Relaxed point defects in W2SSe3 (Cm)

Each is one defect in a periodic cell, named by the atoms that it adds and removes. Nearby atoms may have rearranged, and its site needn't be the most stable one. Unless it was free, the lattice is the bulk crystal's, which may come from another functional.

Se in place of one W atom (S10Se31W19, charge +2), relaxed in r2SCAN+rVV10:
60
Lattice="7.5363 -3.2663 -6.5145 5.6592 9.7988 0.0071 9.4414 0 6.5357" pbc="T T T"
S 11.269 0.201 -4.989
S 11.318 6.554 -5.013
Se 8.468 -1.631 -4.837
Se 8.445 1.676 -4.83
Se 11.271 3.345 -4.798
Se 14.108 4.858 -4.839
Se 12.291 -1.625 -1.675
Se 9.509 -0.009 -1.714
Se 12.302 1.64 -1.66
Se 15.095 3.282 -1.688
Se 6.582 4.85 -1.668
Se 17.904 4.919 -1.658
Se 9.432 6.449 -1.72
Se 6.601 -1.59 -1.591
Se 6.74 1.661 -1.626
Se 12.297 4.925 -1.644
S 3.749 -0.204 -1.527
S 15.103 0.014 -1.496
S 9.568 3.261 -1.523
S 15.1 6.537 -1.493
W 7.72 3.233 -0.062
W 10.401 -1.651 0.008
W 16.019 -1.615 0.01
W 1.834 -0.05 -0.004
W 13.246 0.005 0.014
W 18.809 0.057 0.011
Se 4.013 1.638 0.01
W 10.415 1.622 0.018
W 16.004 1.654 0.025
W 13.239 3.28 0.021
W 18.862 3.29 0.011
W 10.384 4.892 0.024
W 16.014 4.917 0.021
W 21.665 4.919 0.007
W 4.628 5.044 -0.032
W 7.557 6.499 -0.014
W 18.898 6.547 0.005
W 13.25 6.551 0.035
W 10.3 8.019 0.036
W 7.732 0.017 0.066
S 15.097 3.284 1.536
S 9.564 -0.031 1.553
Se 6.739 1.583 1.632
Se 6.576 4.826 1.597
S 9.387 6.439 1.556
Se 12.3 -1.634 1.684
Se 15.099 0.007 1.728
Se 12.304 1.631 1.697
Se 9.479 3.238 1.741
Se 12.286 4.918 1.7
Se 17.917 4.919 1.684
Se 15.113 6.54 1.739
Se 12.255 8.195 1.681
Se 3.703 -0.184 1.755
Se 7.569 0.031 4.806
Se 10.379 1.634 4.846
Se 13.163 3.435 4.784
Se 10.335 4.934 4.849
Se 16.022 8.136 4.845
S 13.165 6.622 4.981

Se in place of one W atom (S10Se31W19, charge -4), loosely relaxed in r2SCAN+rVV10:
60
Lattice="7.5363 -3.2663 -6.5145 5.6592 9.7988 0.0071 9.4414 0 6.5357" pbc="T T T"
S 11.276 0.066 -4.99
S 11.327 6.536 -5.01
Se 8.486 -1.612 -4.85
Se 14.136 4.91 -4.859
Se 8.463 1.656 -4.849
Se 11.287 3.285 -4.828
Se 9.626 -0.133 -1.792
Se 6.527 4.976 -1.844
Se 12.333 -1.655 -1.7
Se 12.276 1.608 -1.663
Se 15.088 3.27 -1.688
Se 12.194 4.843 -1.662
Se 17.9 4.901 -1.667
Se 9.396 6.491 -1.694
Se 6.552 -1.722 -1.649
Se 6.565 1.716 -1.631
S 3.794 -0.005 -1.487
S 15.106 -0.005 -1.5
S 15.063 6.499 -1.465
S 9.343 3.193 -1.439
W 10.502 -1.747 0.015
W 16.028 -1.632 0.011
W 1.921 0.03 -0.002
W 13.244 -0.019 0.015
Se 8.003 0.452 0.032
W 10.416 1.536 0.022
W 16.013 1.632 0.009
W 4.611 1.709 0.009
W 13.198 3.232 0.014
W 18.851 3.279 0.005
W 7.379 3.567 0.014
W 10.298 4.85 0.019
W 4.76 4.923 0.002
W 16.008 4.895 0.032
W 21.669 4.918 0.015
W 7.47 6.432 0.005
W 13.172 6.435 0.018
W 18.908 6.53 0.007
W 10.295 8.132 0.018
S 15.08 3.252 1.522
S 9.365 6.494 1.517
S 9.676 -0.134 1.64
Se 12.345 -1.667 1.724
Se 3.776 0.002 1.702
Se 15.109 -0.005 1.724
Se 12.285 1.607 1.704
Se 6.541 1.745 1.662
Se 9.341 3.195 1.686
Se 12.196 4.838 1.694
Se 17.919 4.9 1.696
Se 15.05 6.517 1.708
Se 12.2 8.075 1.68
Se 6.517 4.985 1.853
Se 7.58 -0.002 4.804
Se 13.209 3.312 4.799
Se 10.364 4.918 4.841
Se 10.395 1.647 4.852
Se 16.056 8.167 4.889
S 13.209 6.542 5.037
W 11.338 3.314 6.518

Se in place of one W atom (S10Se31W19, charge +1, atomic moments summing to 0.9 μB), relaxed in r2SCAN+rVV10:
60
Lattice="7.5363 -3.2663 -6.5145 5.6592 9.7988 0.0071 9.4414 0 6.5357" pbc="T T T"
S 11.262 0.194 -4.985
S 11.318 6.56 -5.007
Se 8.479 -1.63 -4.843
Se 8.447 1.677 -4.828
Se 11.271 3.344 -4.794
Se 14.109 4.861 -4.833
Se 12.294 -1.623 -1.673
Se 9.515 -0.014 -1.708
Se 12.301 1.638 -1.661
Se 15.099 3.283 -1.689
Se 6.587 4.847 -1.653
Se 12.295 4.916 -1.653
Se 17.909 4.923 -1.656
Se 9.427 6.447 -1.718
Se 6.606 -1.606 -1.616
Se 6.716 1.637 -1.635
S 3.74 -0.203 -1.534
S 15.109 0.014 -1.495
S 9.534 3.25 -1.514
S 15.107 6.541 -1.493
W 10.406 -1.643 0.009
W 16.022 -1.614 0.012
W 1.842 -0.064 -0.004
W 7.693 0.021 0.029
W 13.25 0.008 0.013
W 18.818 0.07 0.009
Se 4.009 1.631 0.001
W 10.416 1.622 0.016
W 16.009 1.655 0.024
W 7.683 3.226 -0.023
W 13.242 3.279 0.016
W 18.863 3.294 0.015
W 10.39 4.88 0.016
W 16.017 4.918 0.02
W 21.663 4.924 0.017
W 4.642 5.033 -0.015
W 7.553 6.498 -0.006
W 13.248 6.547 0.024
W 18.9 6.551 0.01
W 10.316 8.025 0.024
S 9.534 -0.022 1.538
S 15.098 3.286 1.533
S 9.401 6.439 1.543
Se 6.582 4.837 1.624
Se 12.298 -1.627 1.686
Se 3.714 -0.188 1.746
Se 15.104 0.01 1.729
Se 6.724 1.605 1.65
Se 12.304 1.634 1.694
Se 9.492 3.247 1.732
Se 12.288 4.917 1.694
Se 17.917 4.923 1.686
Se 15.109 6.544 1.732
Se 12.263 8.194 1.665
Se 7.571 0.03 4.811
Se 13.172 3.439 4.788
Se 10.34 4.94 4.848
Se 16.017 8.129 4.85
Se 10.384 1.632 4.851
S 13.175 6.617 4.995

W in place of one S atom (S9Se30W21, charge -2), loosely relaxed in r2SCAN+rVV10:
60
Lattice="7.5363 -3.2663 -6.5145 5.6592 9.7988 0.0071 9.4414 0 6.5357" pbc="T T T"
S 11.314 -0.012 -5.033
S 11.368 6.525 -5.012
Se 8.509 -1.631 -4.851
Se 8.493 1.666 -4.883
Se 11.3 3.267 -4.826
Se 14.141 4.893 -4.847
Se 9.462 -0.048 -1.797
Se 6.592 -1.712 -1.749
Se 12.356 -1.619 -1.659
Se 6.586 1.613 -1.71
Se 15.044 3.343 -1.693
Se 6.597 4.871 -1.683
Se 17.881 4.977 -1.657
Se 9.424 6.455 -1.68
Se 12.279 1.598 -1.617
Se 12.176 4.807 -1.646
S 3.781 -0.047 -1.509
S 15.124 0.024 -1.492
S 9.427 3.196 -1.491
W 14.746 7.168 -1.265
W 7.553 -0.036 -0.076
W 16.059 -1.62 0.007
W 1.904 0.002 -0.013
W 4.698 1.607 -0.021
W 10.355 1.58 0.038
W 16.015 1.677 0.005
W 7.548 3.212 -0.006
W 18.892 3.3 -0.006
W 4.686 4.902 -0.023
W 15.958 4.989 -0.034
W 7.553 6.503 -0.002
W 18.933 6.573 0.035
W 10.345 8.102 0.012
W 10.631 -1.534 0.148
W 13.288 -0.019 0.051
W 13.181 3.256 0.051
W 10.302 4.822 0.056
W 12.99 6.36 0.122
S 9.392 -0.013 1.53
S 15.098 3.322 1.508
S 9.397 6.501 1.532
Se 6.592 1.573 1.64
Se 3.765 -0.026 1.691
Se 15.166 0.032 1.724
Se 12.264 1.588 1.709
Se 9.38 3.184 1.738
Se 6.578 4.86 1.66
Se 17.887 4.923 1.653
Se 15.047 6.581 1.699
Se 12.226 8.17 1.691
Se 12.472 -1.651 1.863
Se 12.157 4.744 1.851
Se 7.591 0.005 4.825
Se 10.398 1.629 4.833
Se 13.227 3.25 4.808
Se 10.372 4.928 4.849
Se 16.057 8.152 4.855
S 13.218 6.541 4.995
W 11.354 3.264 6.502
W 14.157 8.152 6.521

W in place of one S atom (S9Se30W21, charge -4), loosely relaxed in r2SCAN+rVV10:
60
Lattice="7.5363 -3.2663 -6.5145 5.6592 9.7988 0.0071 9.4414 0 6.5357" pbc="T T T"
S 11.293 0.022 -5.018
Se 8.444 -1.644 -4.872
Se 8.451 1.636 -4.857
Se 14.117 4.911 -4.864
S 11.331 6.504 -4.948
Se 11.277 3.272 -4.826
Se 9.378 0.112 -1.755
Se 12.2 -1.655 -1.687
Se 6.629 -1.641 -1.662
Se 6.567 1.656 -1.659
Se 15.057 3.135 -1.746
Se 6.586 4.909 -1.693
Se 12.289 4.911 -1.683
Se 17.879 4.893 -1.681
Se 9.441 6.557 -1.718
S 3.762 0.024 -1.555
Se 12.208 1.637 -1.647
S 15.052 -0.045 -1.525
S 9.406 3.294 -1.529
W 15.692 6.514 -1.45
W 13.532 6.518 -0.192
W 15.949 -1.705 -0.012
W 10.253 -1.381 0.047
W 1.927 0.012 -0.011
W 13.19 -0.024 -0.006
W 7.587 0.062 0.003
W 4.654 1.63 -0.002
W 15.962 1.559 0.018
W 10.279 1.676 0.018
W 13.252 3.233 -0.001
W 7.549 3.303 0
W 18.859 3.257 0
W 4.686 4.921 -0.022
W 10.313 4.915 -0.023
W 21.636 4.937 -0.013
W 7.557 6.533 -0.02
W 19.053 6.521 -0.034
W 10.291 8.219 -0.011
W 15.935 4.623 0.057
S 9.428 6.554 1.48
Se 12.24 -1.676 1.625
S 14.995 3.095 1.649
Se 17.923 4.918 1.633
Se 12.304 4.963 1.59
Se 12.306 8.101 1.584
Se 15.036 -0.069 1.717
S 9.33 0.149 1.65
Se 12.223 1.624 1.656
Se 6.564 1.662 1.668
Se 9.413 3.326 1.723
Se 6.572 4.921 1.664
Se 15.174 6.513 1.711
Se 3.734 0.015 1.761
Se 7.602 -0.024 4.686
Se 13.201 3.276 4.82
Se 10.365 1.63 4.867
Se 10.347 4.875 4.857
Se 16.039 8.178 4.858
S 13.196 6.537 4.997
W 11.334 3.277 6.525

W in place of one S atom (S9Se30W21, charge -3, atomic moments summing to 0.8 μB), loosely relaxed in r2SCAN+rVV10:
60
Lattice="7.5363 -3.2663 -6.5145 5.6592 9.7988 0.0071 9.4414 0 6.5357" pbc="T T T"
S 11.297 0.019 -5.032
S 11.309 6.492 -5.011
Se 8.457 -1.658 -4.882
Se 8.453 1.62 -4.867
Se 14.126 4.911 -4.889
Se 11.288 3.252 -4.834
Se 12.177 -1.654 -1.699
Se 6.678 -1.621 -1.69
Se 9.383 0.126 -1.738
Se 6.578 1.671 -1.677
Se 15.044 3.136 -1.718
Se 6.592 4.922 -1.713
Se 12.331 4.895 -1.691
Se 17.855 4.872 -1.7
Se 9.472 6.56 -1.731
S 3.785 0.011 -1.561
Se 12.204 1.626 -1.628
S 15.039 -0.051 -1.525
S 9.426 3.32 -1.523
W 15.746 6.515 -1.331
W 13.32 6.526 -0.081
W 15.961 -1.688 -0.018
W 1.929 0.006 -0.037
W 13.191 -0.04 0.009
W 7.577 0.079 0.005
W 15.939 1.538 0.03
W 4.662 1.646 -0.029
W 10.271 1.698 0.03
W 13.237 3.22 0.024
W 7.552 3.324 -0.016
W 18.867 3.256 -0.002
W 4.687 4.915 -0.039
W 10.372 4.932 -0.018
W 7.573 6.549 -0.041
W 18.966 6.507 -0.046
W 10.369 8.208 -0.027
W 10.265 -1.329 0.082
W 15.966 4.573 0.098
S 9.448 6.571 1.466
Se 12.243 -1.678 1.648
Se 6.58 4.939 1.643
Se 12.296 4.933 1.64
Se 15.164 6.512 1.625
Se 12.302 8.155 1.624
Se 15.037 -0.089 1.73
Se 3.761 0.008 1.701
S 9.31 0.185 1.671
Se 12.209 1.607 1.675
Se 6.556 1.693 1.656
S 14.984 3.071 1.673
Se 9.406 3.362 1.714
Se 17.941 4.891 1.662
Se 7.572 -0.024 4.724
Se 10.363 1.628 4.848
Se 13.194 3.276 4.798
Se 16.04 8.176 4.831
Se 10.327 4.87 4.869
S 13.188 6.522 4.978
W 11.337 3.262 6.514
W 14.104 8.166 6.484

W in place of one Se atom (S10Se29W21, charge -2), loosely relaxed in r2SCAN+rVV10:
60
Lattice="7.5363 -3.2663 -6.5145 5.6592 9.7988 0.0071 9.4414 0 6.5357" pbc="T T T"
W 8.127 -1.011 -5.206
S 11.435 0.026 -5.006
S 11.227 6.45 -5.023
Se 11.334 3.231 -4.83
Se 14.091 4.996 -4.828
Se 8.501 1.56 -4.742
Se 12.237 -1.66 -1.661
Se 6.619 -1.638 -1.673
Se 9.445 -0.029 -1.703
Se 6.663 1.622 -1.67
Se 17.878 4.807 -1.661
Se 6.681 4.933 -1.676
Se 9.455 6.562 -1.674
Se 12.259 1.593 -1.628
Se 15.084 3.202 -1.649
Se 12.263 4.876 -1.63
S 3.739 0.037 -1.475
S 15.061 0.009 -1.488
S 9.471 3.261 -1.49
S 15.079 6.493 -1.476
W 15.811 -1.784 -0.086
W 2.166 3.326 -0.104
W 10.347 -1.664 0.014
W 13.222 -0.055 0.027
W 7.584 -0.023 0.007
W 10.359 1.621 0.034
W 4.749 1.68 -0.028
W 13.217 3.228 0.045
W 18.904 3.2 0.005
W 7.606 3.278 0.003
W 16 4.843 0.036
W 4.771 4.903 -0.038
W 10.36 4.904 0.03
W 21.634 4.883 -0.004
W 13.212 6.529 0.032
W 18.827 6.457 -0.019
W 7.571 6.582 0.01
W 10.362 8.208 0.017
W 1.837 0.113 0.054
W 15.988 1.589 0.107
S 9.439 -0.027 1.528
S 9.434 6.575 1.52
S 15.073 3.248 1.567
Se 12.244 -1.699 1.678
Se 3.727 0.1 1.708
Se 6.632 1.639 1.664
Se 12.255 1.582 1.712
Se 9.441 3.267 1.733
Se 17.918 4.821 1.683
Se 6.64 4.927 1.669
Se 12.253 4.89 1.708
Se 15.083 6.505 1.735
Se 12.246 8.168 1.694
Se 15.097 -0.063 1.844
Se 13.407 3.262 4.669
Se 13.131 9.649 4.693
Se 10.344 1.681 4.862
Se 10.347 4.869 4.878
Se 16.049 8.232 4.891
S 13.224 6.5 5

W in place of one Se atom (S10Se29W21, charge -4), loosely relaxed in r2SCAN+rVV10:
60
Lattice="7.5363 -3.2663 -6.5145 5.6592 9.7988 0.0071 9.4414 0 6.5357" pbc="T T T"
W 12.121 4.621 -6.432
S 11.25 -0.09 -5.011
S 11.354 6.517 -5.019
Se 8.445 -1.706 -4.89
Se 8.432 1.604 -4.858
Se 14.124 4.919 -4.882
Se 11.206 3.077 -4.657
Se 9.454 0.014 -1.766
Se 6.598 -1.625 -1.696
Se 12.357 -1.614 -1.682
S 3.818 -0.028 -1.68
Se 6.577 1.641 -1.659
Se 12.255 1.658 -1.663
Se 15.104 3.309 -1.719
Se 6.553 4.873 -1.674
Se 12.252 4.927 -1.711
Se 18.013 4.89 -1.687
Se 9.398 6.54 -1.735
S 15.049 0.108 -1.546
S 9.412 3.285 -1.528
S 15.134 6.557 -1.53
W 2.089 -0.025 -0.053
W 19.011 6.522 -0.083
W 10.369 -1.589 -0.038
W 7.605 0.008 -0.035
W 13.259 0.074 0.023
W 4.617 1.527 -0.025
W 10.323 1.646 -0.025
W 15.953 1.674 0.024
W 18.904 3.215 0.035
W 7.559 3.281 -0.004
W 13.215 3.326 -0.017
W 4.657 4.814 0.019
W 10.357 4.916 -0.03
W 16.044 4.93 -0.021
W 7.511 6.527 -0.017
W 13.237 6.539 -0.031
W 10.311 8.222 -0.036
W 15.887 -1.376 0.097
S 9.437 0.013 1.501
S 15.08 3.347 1.506
S 9.402 6.536 1.474
Se 12.298 -1.64 1.627
Se 6.585 1.609 1.64
Se 12.262 8.177 1.63
Se 12.221 1.687 1.654
Se 9.422 3.286 1.693
Se 6.585 4.888 1.671
Se 12.247 4.946 1.655
Se 17.954 4.921 1.652
Se 15.112 6.568 1.668
Se 3.784 -0.047 1.779
Se 14.986 0.171 1.88
Se 10.303 1.577 4.791
Se 13.167 3.213 4.814
Se 15.966 8.177 4.808
Se 10.342 4.889 4.879
S 13.175 6.39 4.998
W 8.182 -0.013 5.19
W 11.29 3.216 6.523

W in place of one Se atom (S10Se29W21, charge +1, atomic moments summing to 0.9 μB), loosely relaxed in r2SCAN+rVV10:
60
Lattice="7.5363 -3.2663 -6.5145 5.6592 9.7988 0.0071 9.4414 0 6.5357" pbc="T T T"
S 11.287 -0.026 -4.999
S 11.336 6.513 -5.016
Se 8.463 1.564 -4.817
Se 11.292 3.245 -4.78
Se 14.086 4.984 -4.812
W 8.435 -1.62 -4.737
Se 9.438 -0.023 -1.676
Se 15.085 3.276 -1.67
Se 9.424 6.547 -1.663
Se 6.617 -1.635 -1.643
Se 12.27 -1.64 -1.63
Se 6.625 1.646 -1.644
Se 12.268 1.618 -1.624
Se 6.604 4.914 -1.627
Se 12.249 4.902 -1.625
Se 17.914 4.875 -1.621
S 3.786 0.023 -1.494
S 15.095 0.008 -1.472
S 9.439 3.276 -1.469
S 15.088 6.542 -1.464
W 16.095 -1.663 -0.008
W 10.364 -1.637 0.042
W 7.567 0.007 0.028
W 13.244 -0.017 0.04
W 1.845 0.079 -0.019
W 4.715 1.644 0.011
W 10.357 1.635 0.033
W 16.003 1.64 0.035
W 18.874 3.23 0.046
W 7.568 3.279 0.038
W 13.22 3.269 0.037
W 4.684 4.894 0.024
W 10.348 4.916 0.043
W 16.008 4.899 0.041
W 21.647 4.863 0.028
W 13.22 6.537 0.046
W 18.88 6.519 0.034
W 7.551 6.57 0.034
W 10.338 8.192 0.024
S 9.436 0 1.538
S 15.086 3.272 1.548
S 9.423 6.563 1.542
Se 12.275 -1.643 1.711
Se 15.163 -0.03 1.744
Se 3.72 0.066 1.722
Se 6.607 1.645 1.699
Se 12.27 1.619 1.702
Se 9.433 3.273 1.74
Se 6.593 4.918 1.701
Se 12.253 4.906 1.713
Se 17.918 4.877 1.711
Se 12.242 8.177 1.701
Se 15.088 6.534 1.751
Se 7.542 -0.048 4.824
Se 10.376 1.628 4.75
Se 13.247 3.252 4.828
Se 10.357 4.889 4.871
Se 16.015 8.163 4.878
S 13.191 6.493 5.041
W 11.323 3.201 6.509

W in place of one Se atom (S10Se29W21, charge -3, atomic moments summing to 0.8 μB), loosely relaxed in r2SCAN+rVV10:
60
Lattice="7.5363 -3.2663 -6.5145 5.6592 9.7988 0.0071 9.4414 0 6.5357" pbc="T T T"
W 8.123 -1.038 -5.205
S 11.432 0.019 -5.004
S 11.216 6.423 -5
Se 8.501 1.554 -4.755
Se 11.33 3.216 -4.833
Se 14.092 4.988 -4.826
Se 6.623 -1.635 -1.684
Se 12.252 -1.649 -1.655
Se 9.448 -0.027 -1.717
Se 6.661 1.624 -1.673
Se 15.075 3.226 -1.666
Se 17.867 4.812 -1.658
Se 6.683 4.927 -1.685
Se 9.453 6.563 -1.676
Se 12.264 1.595 -1.635
Se 12.264 4.88 -1.631
S 3.737 0.033 -1.474
S 15.083 -0.004 -1.463
S 9.475 3.262 -1.492
S 15.083 6.506 -1.485
W 15.809 -1.838 -0.073
W 2.163 3.327 -0.104
W 10.347 -1.653 0.008
W 7.59 -0.026 -0.001
W 13.235 -0.031 0.031
W 10.363 1.622 0.035
W 4.74 1.675 -0.028
W 13.22 3.231 0.046
W 18.887 3.204 0.009
W 7.61 3.28 0.001
W 4.78 4.886 -0.039
W 10.359 4.907 0.027
W 15.986 4.858 0.036
W 21.619 4.876 -0.001
W 18.833 6.445 -0.016
W 13.219 6.54 0.025
W 7.569 6.573 0.009
W 10.367 8.207 0.017
W 1.85 0.11 0.069
W 15.977 1.644 0.099
S 9.44 -0.023 1.528
S 9.432 6.576 1.516
S 15.064 3.273 1.581
Se 12.251 -1.689 1.673
Se 3.728 0.093 1.717
Se 6.632 1.636 1.657
Se 12.255 1.589 1.721
Se 9.444 3.268 1.732
Se 17.906 4.825 1.686
Se 6.641 4.92 1.674
Se 12.254 4.898 1.702
Se 15.082 6.523 1.735
Se 12.25 8.171 1.69
Se 15.126 -0.061 1.825
Se 13.401 3.256 4.668
Se 13.12 9.629 4.685
Se 10.339 1.679 4.883
Se 10.344 4.874 4.877
Se 16.042 8.232 4.899
S 13.217 6.486 5.007

One Se vacancy (S20Se59W40, charge -2), relaxed in r2SCAN+rVV10:
119
Lattice="9.4414 -6.5325 6.5357 -13.1956 0 6.5074 1.8771 -13.065 -6.5216" pbc="T T T"
S -0.016 -13.071 -5.016
Se 3.802 -16.336 -1.699
Se 0.953 -14.703 -1.675
Se 6.7 -14.712 -1.655
Se -1.874 -13.069 -1.715
Se -4.732 -11.425 -1.68
Se 0.963 -11.443 -1.674
Se 3.825 -9.821 -1.705
Se 0.959 -8.176 -1.673
Se -1.883 -6.54 -1.71
Se 0.945 -4.905 -1.67
S -7.549 -13.055 -1.515
S 3.818 -13.073 -1.502
S -1.879 -9.803 -1.515
W 10.332 -17.953 0.02
W 1.913 -16.337 -0.006
W -0.957 -14.702 -0.007
W 4.729 -14.71 0.007
W -9.423 -13.056 -0.014
W -3.755 -13.063 -0.02
W 1.926 -13.076 -0.005
W 4.733 -11.451 0.015
W -6.635 -11.418 -0.009
W -0.953 -11.437 -0.01
W -3.755 -9.804 -0.01
W 1.932 -9.809 -0.01
W -6.641 -8.167 -0.004
W -0.954 -8.174 -0.008
W 4.711 -8.181 0.008
W -3.757 -6.541 -0.01
W 1.914 -6.541 -0.003
W -0.963 -4.907 -0.005
W -0.969 -1.635 -0.004
W 7.554 -16.361 0.051
S 3.777 -16.335 1.509
S -1.887 -13.066 1.494
S -7.571 -9.793 1.5
S 3.795 -9.818 1.512
S -1.884 -6.544 1.499
Se -10.392 -11.424 1.649
Se 6.58 -17.997 1.7
Se -1.888 -16.33 1.699
Se -4.714 -14.691 1.664
Se 0.945 -14.698 1.664
Se 6.595 -14.712 1.72
Se -7.556 -13.056 1.693
Se 3.788 -13.075 1.701
Se 6.635 -11.485 1.689
Se -4.722 -11.434 1.659
Se 0.953 -11.443 1.659
Se -1.884 -9.806 1.694
Se -4.724 -8.179 1.658
Se 0.953 -8.177 1.661
Se -7.562 -6.549 1.716
Se 3.774 -6.54 1.707
Se -4.725 -4.912 1.663
Se 0.943 -4.907 1.663
Se -1.891 -3.275 1.698
Se -4.729 -1.658 1.663
Se 0.937 -1.627 1.665
Se 9.42 -16.353 1.768
Se 1.862 -16.31 4.82
Se 1.869 -9.826 4.831
Se -3.758 -6.563 4.825
Se 7.549 -6.523 4.832
Se -9.413 -3.263 4.809
Se -6.598 -1.638 4.844
Se -0.96 -17.938 4.859
Se 4.707 -14.702 4.861
Se -1.11 -14.627 4.934
Se -6.449 -11.528 4.918
Se -1.055 -11.472 4.901
Se 4.706 -11.441 4.863
Se -6.567 -8.209 4.866
Se -0.951 -8.185 4.872
Se 4.711 -8.182 4.863
Se -6.589 -4.912 4.85
Se -0.936 -4.911 4.854
Se 4.72 -4.905 4.874
S -3.815 -16.285 5.014
S 1.856 -13.07 5.033
S 7.553 -9.804 5.025
S -9.404 -6.544 5.006
S 1.893 -6.549 5.021
S -3.759 -3.275 5.011
S -3.732 -9.896 5.082
W -0.004 -16.313 6.53
W 2.803 -11.454 6.537
W 0.003 -9.816 6.543
W 5.682 -9.814 6.529
W 2.806 -8.186 6.53
W -5.631 -6.546 6.523
W 0.024 -6.544 6.527
W 5.676 -6.548 6.533
W -8.495 -4.903 6.513
W -2.842 -4.909 6.521
W 2.815 -4.918 6.533
W -11.292 -3.263 6.502
W -5.631 -3.269 6.518
W -8.499 -1.627 6.516
W -3.064 -14.652 6.597
W -5.469 -13.202 6.583
W 0.001 -13.027 6.562
W -5.59 -9.813 6.564
W -2.84 -8.181 6.554
W -2.846 -11.46 6.693
S 1.885 -9.812 8.042
S -3.765 -6.53 8.039
S -9.424 -3.264 8.015
Se -1.007 -14.692 8.19
S -3.751 -13.044 8.21
Se -6.596 -8.18 8.204
Se -0.935 -8.16 8.211
Se 1.883 -6.549 8.235
Se -6.596 -4.898 8.186
Se -0.936 -4.903 8.188
Se -0.914 -11.423 8.268
Se -3.762 -9.771 8.301
Se -2.817 -8.154 11.373

One W vacancy (S20Se60W39, charge -5, atomic moments summing to 0.8 μB), relaxed in r2SCAN+rVV10:
119
Lattice="9.4414 -6.5325 6.5357 -13.1956 0 6.5074 1.8771 -13.065 -6.5216" pbc="T T T"
S 0.023 -13.099 -5.051
Se 3.781 -16.351 -1.711
Se 0.956 -14.722 -1.683
Se 6.582 -14.703 -1.674
Se -1.857 -13.099 -1.705
Se -4.691 -11.47 -1.675
Se 0.945 -11.461 -1.686
Se 3.768 -9.807 -1.713
Se 0.93 -8.198 -1.672
Se -1.909 -6.592 -1.702
Se 0.911 -4.953 -1.68
S 3.773 -13.075 -1.518
S -1.881 -9.843 -1.508
S -7.53 -13.099 -1.398
W 10.3 -17.9 0.023
W 1.912 -16.355 -0.004
W 7.547 -16.317 0.013
W -0.937 -14.732 0.005
W 4.684 -14.707 -0.002
W -3.721 -13.097 0.003
W 1.908 -13.088 -0.006
W 7.531 -13.06 -0.003
W -6.556 -11.489 0.019
W -0.944 -11.467 0.003
W 4.685 -11.439 -0.001
W -3.743 -9.848 0.003
W 1.899 -9.835 -0.009
W -6.656 -8.221 0.004
W -0.969 -8.215 0.003
W 4.681 -8.175 0.01
W -3.783 -6.592 -0.004
W 1.878 -6.573 0.002
W -0.997 -4.958 -0.004
W 1.847 -3.334 -0.011
W -1.01 -1.745 -0.016
S 3.776 -16.35 1.51
S -1.86 -13.1 1.513
S -7.593 -9.876 1.486
S 3.761 -9.811 1.511
S -1.912 -6.587 1.505
Se 0.936 -1.624 1.566
Se 6.604 -17.986 1.675
Se -1.869 -16.36 1.724
Se 9.389 -16.306 1.743
Se -4.676 -14.728 1.691
Se 0.957 -14.722 1.676
Se 6.577 -14.702 1.676
Se -7.468 -13.098 1.741
Se 3.764 -13.078 1.705
Se -4.683 -11.47 1.692
Se 0.948 -11.464 1.673
Se -10.431 -11.417 1.654
Se 6.58 -11.431 1.679
Se -1.888 -9.839 1.708
Se -4.748 -8.222 1.668
Se 0.933 -8.199 1.671
Se -10.428 -8.149 1.678
Se -7.583 -6.577 1.703
Se 3.752 -6.538 1.713
Se -4.748 -4.947 1.663
Se 0.907 -4.944 1.676
Se -1.918 -3.331 1.716
Se -4.719 -1.664 1.661
Se -3.786 -13.055 4.813
Se -6.612 -11.427 4.831
Se 1.885 -9.828 4.833
Se -3.765 -6.54 4.822
Se -9.442 -3.24 4.836
Se -6.557 -1.662 4.846
Se -0.973 -17.989 4.941
Se 1.852 -16.42 4.867
Se 4.687 -14.759 4.872
Se -0.978 -14.695 4.852
Se 4.69 -11.484 4.869
Se -0.964 -11.438 4.859
Se -6.61 -8.168 4.852
Se -0.949 -8.174 4.861
Se 4.72 -8.195 4.867
Se 7.596 -6.55 4.857
Se -6.606 -4.899 4.86
Se -0.931 -4.923 4.852
Se 4.726 -4.916 4.863
S -3.799 -16.305 4.997
S 1.865 -13.115 5.031
S 7.513 -9.876 5.004
S -3.78 -9.795 5.011
S 1.898 -6.556 5.026
S -9.435 -6.536 5.012
S -3.738 -3.291 5.013
W -0.049 -16.306 6.542
W -2.882 -14.685 6.526
W -0.016 -13.067 6.529
W 2.788 -11.477 6.535
W -2.874 -11.423 6.525
W 5.665 -9.862 6.532
W -5.646 -9.803 6.521
W 0.006 -9.808 6.529
W -2.854 -8.175 6.533
W 2.811 -8.193 6.534
W 0.027 -6.552 6.533
W 5.695 -6.559 6.525
W -5.638 -6.539 6.521
W -8.516 -4.902 6.52
W -2.827 -4.919 6.531
W 2.82 -4.922 6.531
W -5.594 -3.279 6.527
W -8.425 -1.643 6.537
S -3.802 -13.054 8.029
S 1.879 -9.827 8.036
S -3.771 -6.541 8.039
S -9.464 -3.253 7.999
Se -0.967 -11.437 8.2
Se -3.788 -9.797 8.243
Se -6.611 -8.17 8.189
Se -0.951 -8.173 8.21
Se 1.891 -6.556 8.241
Se -6.607 -4.901 8.19
Se -0.931 -4.921 8.209
Se -2.866 -8.23 11.371
